Relaxed structures: MnCu4S5

In MnCu4S5, every Mn atom was replaced by Fe, Ni or Cd. Each began in the structure of MnCu4S5, and the atoms and the lattice relaxed within its symmetry.

MnCu4S5 (I-4), spin-polarized, relaxed in r2SCAN (VASP) (doubtful):
{"group": "I-4", "cell": {"a": 8.215, "c": 5.267}, "sites": [["Cu", "8g", 0.0994, 0.302, 0.503], ["Mn", "2a", 0, 0, 0], ["S", "2d", 0, 0.5, 0.75], ["S", "8g", 0.1008, 0.7977, 0.2519]]}

MnCu4S5 (I-4), spin-polarized, relaxed in BEEF-vdW (VASP):
{"group": "I-4", "cell": {"a": 8.313, "c": 5.274}, "sites": [["Cu", "8g", 0.0984, 0.3003, 0.5027], ["Mn", "2a", 0, 0, 0], ["S", "2d", 0, 0.5, 0.75], ["S", "8g", 0.0947, 0.8076, 0.237]]}

FeCu4S5 (I-4), spin-polarized, relaxed in PBEsol (GPAW):
{"group": "I-4", "cell": {"a": 8.12, "c": 5.125}, "sites": [["Cu", "8g", 0.0996, 0.2999, 0.4998], ["Fe", "2a", 0, 0, 0], ["S", "2d", 0, 0.5, 0.75], ["S", "8g", 0.0963, 0.8065, 0.2394]]}

FeCu4S5 (I-4), spin-polarized, relaxed in BEEF-vdW (VASP):
{"group": "I-4", "cell": {"a": 8.32, "c": 5.258}, "sites": [["Cu", "8g", 0.0993, 0.3, 0.502], ["Fe", "2a", 0, 0, 0], ["S", "2d", 0, 0.5, 0.75], ["S", "8g", 0.096, 0.8054, 0.2399]]}

NiCu4S5 (I-4), relaxed in PBEsol (GPAW):
{"group": "I-4", "cell": {"a": 8.084, "c": 5.112}, "sites": [["Cu", "8g", 0.1001, 0.3002, 0.4962], ["Ni", "2a", 0, 0, 0], ["S", "2d", 0, 0.5, 0.75], ["S", "8g", 0.0974, 0.8071, 0.2424]]}

NiCu4S5 (I-4), relaxed in BEEF-vdW (VASP):
{"group": "I-4", "cell": {"a": 8.267, "c": 5.234}, "sites": [["Cu", "8g", 0.0997, 0.3, 0.4974], ["Ni", "2a", 0, 0, 0], ["S", "2d", 0, 0.5, 0.75], ["S", "8g", 0.097, 0.8068, 0.2413]]}

CdCu4S5 (I-4), relaxed in PBEsol (GPAW):
{"group": "I-4", "cell": {"a": 8.309, "c": 5.301}, "sites": [["Cd", "2a", 0, 0, 0], ["Cu", "8g", 0.0978, 0.3049, 0.5043], ["S", "2d", 0, 0.5, 0.75], ["S", "8g", 0.111, 0.7822, 0.2756]]}

CdCu4S5 (I-4), relaxed in BEEF-vdW (VASP):
{"group": "I-4", "cell": {"a": 8.516, "c": 5.42}, "sites": [["Cd", "2a", 0, 0, 0], ["Cu", "8g", 0.0976, 0.3051, 0.5041], ["S", "2d", 0, 0.5, 0.75], ["S", "8g", 0.1115, 0.7821, 0.2765]]}

CdCu4S5 (I-4), held on the lattice of MnCu4S5, relaxed in r2SCAN (VASP):
{"group": "I-4", "cell": {"a": 8.217, "c": 5.265}, "sites": [["Cd", "2a", 0, 0, 0], ["Cu", "8g", 0.0977, 0.3054, 0.5047], ["S", "2d", 0, 0.5, 0.75], ["S", "8g", 0.1119, 0.7811, 0.2775]]}

CdCu4S5 (I-4), held on the lattice of MnCu4S5, relaxed in PBEsol (GPAW):
{"group": "I-4", "cell": {"a": 8.115, "c": 5.137}, "sites": [["Cd", "2a", 0, 0, 0], ["Cu", "8g", 0.0988, 0.305, 0.5062], ["S", "2d", 0, 0.5, 0.75], ["S", "8g", 0.1099, 0.7816, 0.2762]]}

CdCu4S5 (I-4), held on the lattice of MnCu4S5, relaxed in BEEF-vdW (VASP):
{"group": "I-4", "cell": {"a": 8.314, "c": 5.273}, "sites": [["Cd", "2a", 0, 0, 0], ["Cu", "8g", 0.0983, 0.3054, 0.5051], ["S", "2d", 0, 0.5, 0.75], ["S", "8g", 0.111, 0.7816, 0.2773]]}
